Relaxed structures: Fd-3m TiW(110) [bcc (110)] on Cc Cu2GeSe3(010)

3 cells of TiW(110) on 2 of Cu2GeSe3(010), with [1-12] along [101]; the film is strained by +1.3% and +0.4% in the plane and −0.9% along its normal. The learned potential PET-MAD placed the film on the substrate, for up to three pairs of terminations. DFT then relaxed up to 6 Å on each side of the interface, with the rest of the substrate held and the rest of the film rigid, and the same atoms of each slab alone.

The interface (32 Cu, 16 Ge, 48 Se, 36 Ti and 36 W atoms), relaxed in r2SCAN+rVV10:
168
Lattice="-4.5255 6.4211 0 -8.9833 -6.4211 0 0 0 50.4" pbc="T T F"
Se -9.167 0.842 7.697
Se -2.412 0.841 7.697
Se -6.918 -2.438 7.791
Se -4.689 3.983 7.791
Ge -4.931 -3.416 8.462
Ge -2.702 3.005 8.462
Cu -7.264 -0.235 8.589
Cu -0.509 -0.234 8.589
Cu -10.108 0.118 9.791
Cu -3.354 0.118 9.791
Se -7.903 -5.548 9.936
Cu -7.948 -3.128 9.868
Se -10.214 -2.309 9.899
Se -3.46 -2.309 9.899
Se -5.674 0.874 9.936
Cu -5.719 3.293 9.868
Ge -6.862 0.155 11.837
Ge -0.108 0.155 11.837
Cu -4.514 -3.216 11.863
Se -6.797 -2.346 11.861
Se -9.137 0.816 11.876
Se -2.382 0.816 11.876
Cu -2.285 3.204 11.863
Se -4.568 4.075 11.861
Se -7.89 -5.561 13.866
Ge -7.999 -3.069 13.89
Se -10.265 -2.385 13.864
Se -3.511 -2.385 13.864
Cu -10.145 0 13.874
Cu -3.391 0 13.874
Se -5.661 0.86 13.866
Ge -5.77 3.352 13.89
Cu -4.579 -3.177 15.848
Se -6.814 -2.346 15.808
Cu -6.842 0.034 15.78
Cu -0.087 0.034 15.78
Se -9.077 0.865 15.82
Se -2.323 0.865 15.82
Cu -2.35 3.244 15.848
Se -4.586 4.075 15.808
Ge -10.262 0.141 17.737
Ge -3.507 0.141 17.737
Se -8.003 -5.595 17.763
Cu -7.882 -3.21 17.754
Se -10.152 -2.351 17.762
Se -3.398 -2.351 17.762
Se -5.774 0.826 17.763
Cu -5.654 3.211 17.754
Ge -4.622 -3.069 19.782
Se -6.888 -2.385 19.756
Cu -6.768 0 19.765
Cu -0.014 0 19.765
Se -9.038 0.86 19.757
Se -2.284 0.86 19.757
Ge -2.393 3.352 19.782
Se -4.659 4.036 19.756
Se -7.929 -5.556 21.712
Cu -7.956 -3.177 21.739
Se -10.192 -2.346 21.699
Se -3.437 -2.346 21.699
Cu -10.219 0.034 21.672
Cu -3.464 0.034 21.672
Se -5.7 0.865 21.712
Cu -5.727 3.244 21.739
Cu -4.505 -3.21 23.646
Ge -6.884 0.141 23.629
Ge -0.13 0.141 23.629
Cu -2.276 3.211 23.646
Se -6.775 -2.351 23.654
Se -9.151 0.826 23.655
Se -2.397 0.826 23.655
Se -4.546 4.07 23.654
Se -10.225 -2.365 25.61
Se -3.511 -2.348 25.619
Cu -10.201 -0.003 25.628
Cu -3.415 0.019 25.634
Se -5.633 0.851 25.648
Se -7.904 -5.566 25.68
Ge -7.984 -3.098 25.667
Ge -5.78 3.365 25.675
Cu -6.956 -0.171 27.316
Cu -2.4 3.001 27.331
Se -9.036 0.918 27.503
Se -4.448 4.217 27.451
Se -6.804 -2.513 27.64
Cu -9.018 -6.23 27.731
Cu -4.404 -3.142 27.655
Se -2.365 0.681 27.663
Cu -8.212 -1.775 29.523
Se -10.416 -2.931 29.602
Cu -4.591 3.358 29.609
Se -7.779 -5.38 29.67
Se -5.835 -0.232 29.691
Se -7.67 3.887 29.658
Ge -9.081 0.581 29.832
Ge -3.406 1.083 29.797
Ti -9.141 -4.283 31.444
Ti -6.698 -2.763 31.516
Ti -12.9 -0.624 31.539
W -4.428 -1.194 31.603
Ti -7.469 -0.097 31.624
Ti -5.283 1.549 31.583
Ti -6.078 4.169 31.587
W -9.803 -1.565 31.653
W -10.656 0.992 31.711
W -8.413 2.492 31.656
W -3.095 3.18 31.657
W -2.25 0.398 31.958
W -7.566 -4.879 33.83
Ti -10.511 -3.827 33.778
Ti -5.311 -3.286 33.817
W -8.271 -2.214 33.781
Ti -3.034 -1.732 33.833
Ti -11.323 -1.146 33.813
W -6.014 -0.63 33.797
Ti -3.789 0.982 33.839
W -6.793 2.027 33.817
W -4.556 3.639 33.817
W -0.74 -0.115 33.93
Ti -9.043 0.438 33.862
Ti -9.04 -4.356 36.046
Ti -6.784 -2.774 36.012
W -9.775 -1.687 36.03
Ti -12.788 -0.625 36.044
Ti -7.512 -0.11 36.031
Ti -5.288 1.501 36.044
W -8.312 2.568 36.028
Ti -6.055 4.153 36.036
W -4.528 -1.168 36.054
W -2.291 0.439 36.087
W -10.545 0.975 36.067
W -3.039 3.129 36.061
W -7.515 -4.912 38.261
Ti -10.521 -3.842 38.261
Ti -5.269 -3.307 38.261
W -8.276 -2.236 38.261
Ti -3.023 -1.702 38.261
Ti -11.28 -1.167 38.261
W -6.029 -0.632 38.261
W -0.778 -0.096 38.261
Ti -9.035 0.439 38.261
Ti -3.783 0.973 38.261
W -6.79 2.044 38.261
W -4.543 3.649 38.261
Ti -9.019 -4.377 40.468
Ti -6.773 -2.771 40.465
W -9.785 -1.7 40.508
W -4.52 -1.167 40.506
Ti -12.785 -0.631 40.465
Ti -7.533 -0.096 40.468
W -2.287 0.441 40.508
W -10.532 0.973 40.506
Ti -5.287 1.509 40.465
W -8.299 2.581 40.508
W -3.035 3.113 40.506
Ti -6.047 4.184 40.468
W -7.524 -4.909 42.549
W -6.038 -0.628 42.549
W -4.552 3.652 42.549
W -8.272 -2.243 42.551
W -0.774 -0.102 42.551
W -6.786 2.038 42.551
Ti -10.503 -3.848 42.727
Ti -5.291 -3.302 42.722
Ti -3.005 -1.708 42.727
Ti -11.302 -1.161 42.722
Ti -9.017 0.433 42.727
Ti -3.805 0.979 42.722

The strained slab of Fd-3m TiW(110) [bcc (110)] alone (36 Ti and 36 W atoms), relaxed in r2SCAN+rVV10:
72
Lattice="-4.5255 6.4211 0 -8.9833 -6.4211 0 0 0 25.6" pbc="T T F"
Ti -9.053 -4.366 7.227
Ti -6.708 -2.786 7.226
Ti -12.72 -0.646 7.226
Ti -7.567 -0.085 7.227
Ti -5.223 1.495 7.226
Ti -6.081 4.196 7.227
W -9.8 -1.682 7.442
W -4.474 -1.19 7.442
W -2.303 0.458 7.442
W -10.486 0.951 7.442
W -8.314 2.598 7.442
W -2.988 3.091 7.442
W -7.511 -4.909 9.46
Ti -10.503 -3.846 9.492
Ti -5.258 -3.305 9.491
W -8.249 -2.242 9.46
Ti -3.006 -1.706 9.492
Ti -11.269 -1.165 9.491
W -6.025 -0.629 9.46
W -0.752 -0.101 9.46
Ti -9.017 0.434 9.492
Ti -3.772 0.975 9.491
W -6.763 2.039 9.46
W -4.54 3.652 9.46
Ti -8.991 -4.386 11.684
Ti -6.769 -2.766 11.684
W -9.756 -1.71 11.709
W -4.519 -1.161 11.709
Ti -12.781 -0.626 11.684
Ti -7.505 -0.105 11.684
W -2.259 0.43 11.709
W -10.53 0.979 11.709
Ti -5.284 1.514 11.684
W -8.27 2.571 11.709
W -3.033 3.119 11.709
Ti -6.019 4.176 11.684
W -7.5 -4.914 13.907
Ti -10.506 -3.843 13.907
Ti -5.254 -3.309 13.907
W -8.261 -2.238 13.907
Ti -3.009 -1.703 13.907
Ti -11.266 -1.168 13.907
W -6.014 -0.633 13.907
W -0.764 -0.098 13.907
Ti -9.02 0.437 13.907
Ti -3.768 0.972 13.907
W -6.775 2.043 13.907
W -4.528 3.647 13.907
Ti -9.004 -4.379 16.114
Ti -6.759 -2.773 16.112
Ti -12.77 -0.633 16.112
Ti -7.518 -0.098 16.114
Ti -5.273 1.508 16.112
Ti -6.032 4.183 16.114
W -9.77 -1.701 16.154
W -4.506 -1.169 16.152
W -2.273 0.439 16.154
W -10.517 0.972 16.152
W -8.284 2.58 16.154
W -3.02 3.112 16.152
W -7.51 -4.91 18.195
W -8.257 -2.244 18.197
W -6.024 -0.63 18.195
W -0.76 -0.104 18.197
W -6.771 2.037 18.197
W -4.538 3.651 18.195
Ti -10.488 -3.849 18.374
Ti -5.276 -3.303 18.368
Ti -2.991 -1.709 18.374
Ti -11.288 -1.163 18.368
Ti -9.002 0.431 18.374
Ti -3.79 0.977 18.368
